Relaxed structures from a DFT study of RuCp adsorbed on Ru(10-11)

They can include metastable forms and reference structures, such as a clean host or a free molecule. Learned potentials proposed many of the starting structures, and made any amorphous part.

A slab (C5H5Ru57), relaxed in rev-vdW-DF2 with the first 28 atoms held:
67
Lattice="9.7555 0 0 -4.8777 9.4871 0 0 0 22.5" pbc="T T F"
Ru 3.493 0 6
Ru 8.371 1.355 6
Ru 3.493 2.711 6
Ru -1.385 4.066 6
Ru 3.493 5.421 6
Ru -1.385 6.777 6
Ru 3.493 8.132 6
Ru 0.866 0 6.343
Ru 5.743 1.355 6.343
Ru 0.866 2.711 6.343
Ru 5.744 4.066 6.343
Ru 0.866 5.421 6.343
Ru 5.744 6.777 6.343
Ru 0.866 8.132 6.343
Ru 7.241 0 8.058
Ru 2.363 1.355 8.058
Ru 7.241 2.711 8.058
Ru 2.363 4.066 8.058
Ru -2.515 5.421 8.058
Ru 2.363 6.777 8.058
Ru -2.515 8.132 8.058
Ru 4.614 0 8.401
Ru -0.264 1.355 8.401
Ru 4.614 2.711 8.401
Ru -0.264 4.066 8.401
Ru 4.614 5.421 8.401
Ru -0.264 6.777 8.401
Ru 4.614 8.132 8.401
Ru 6.115 1.355 10.124
Ru 1.227 2.724 10.15
Ru 1.226 5.423 10.147
Ru 6.113 6.791 10.123
Ru 1.217 0.013 10.151
Ru 6.109 4.071 10.163
Ru 1.215 8.135 10.151
Ru 3.481 1.369 10.489
Ru 8.355 2.714 10.484
Ru 3.478 4.072 10.503
Ru -1.4 5.429 10.482
Ru 3.479 6.77 10.492
Ru -1.405 8.148 10.483
Ru 3.473 9.483 10.484
Ru 5.011 0.008 12.144
Ru 0.118 1.355 12.143
Ru 0.15 4.071 12.141
Ru 0.116 6.786 12.145
Ru 5.007 8.137 12.142
Ru 5.015 2.726 12.196
Ru 5.023 5.414 12.2
Ru 7.207 1.364 12.419
Ru 7.266 4.072 12.435
Ru -2.551 6.784 12.419
Ru 2.331 8.145 12.423
Ru -2.543 9.485 12.424
Ru 2.353 2.632 12.484
Ru 2.351 5.508 12.487
Ru 3.714 4.084 13.996
H 6.135 4.543 15.716
H 5.056 2.061 15.767
C 4.51 2.998 15.848
C 5.079 4.307 15.812
C 4.013 5.257 15.913
H 4.118 6.338 15.904
H 2.374 2.319 16.005
C 3.092 3.134 15.963
C 2.784 4.531 16.007
H 1.79 4.963 16.089

A slab (C5H5Ru57), relaxed in rev-vdW-DF2 with the first 28 atoms held:
67
Lattice="9.7555 0 0 -4.8777 9.4871 0 0 0 22.5" pbc="T T F"
Ru 3.493 0 6
Ru 8.371 1.355 6
Ru 3.493 2.711 6
Ru -1.385 4.066 6
Ru 3.493 5.421 6
Ru -1.385 6.777 6
Ru 3.493 8.132 6
Ru 0.866 0 6.343
Ru 5.743 1.355 6.343
Ru 0.866 2.711 6.343
Ru 5.744 4.066 6.343
Ru 0.866 5.421 6.343
Ru 5.744 6.777 6.343
Ru 0.866 8.132 6.343
Ru 7.241 0 8.058
Ru 2.363 1.355 8.058
Ru 7.241 2.711 8.058
Ru 2.363 4.066 8.058
Ru -2.515 5.421 8.058
Ru 2.363 6.777 8.058
Ru -2.515 8.132 8.058
Ru 4.614 0 8.401
Ru -0.264 1.355 8.401
Ru 4.614 2.711 8.401
Ru -0.264 4.066 8.401
Ru 4.614 5.421 8.401
Ru -0.264 6.777 8.401
Ru 4.614 8.132 8.401
Ru 1.235 0.014 10.124
Ru 6.115 4.066 10.124
Ru 1.227 5.435 10.149
Ru 1.226 8.134 10.147
Ru 6.093 1.359 10.151
Ru 1.217 2.723 10.151
Ru 6.109 6.782 10.163
Ru 3.472 1.372 10.483
Ru 8.351 2.707 10.484
Ru 3.481 4.08 10.489
Ru -1.4 5.424 10.484
Ru 3.478 6.783 10.503
Ru -1.399 8.14 10.482
Ru 3.479 9.481 10.492
Ru 4.994 0.01 12.145
Ru 0.129 1.361 12.142
Ru 5.011 2.719 12.145
Ru 0.118 4.065 12.143
Ru 0.151 6.781 12.141
Ru 5.015 5.438 12.196
Ru 5.024 8.123 12.199
Ru 2.327 0.007 12.42
Ru 7.209 1.369 12.423
Ru 2.335 2.708 12.424
Ru 7.207 4.075 12.419
Ru -2.489 6.782 12.435
Ru 2.354 5.341 12.484
Ru 2.351 8.22 12.487
Ru 3.704 6.797 13.996
H 5.346 4.975 15.743
H -3.719 7.59 15.719
C 4.664 5.816 15.834
C 5.028 7.196 15.815
C 3.242 5.734 15.949
C 3.831 7.973 15.925
H 3.773 9.058 15.934
H 2.656 4.82 15.982
C 2.726 7.068 16.01
H 1.678 7.344 16.096
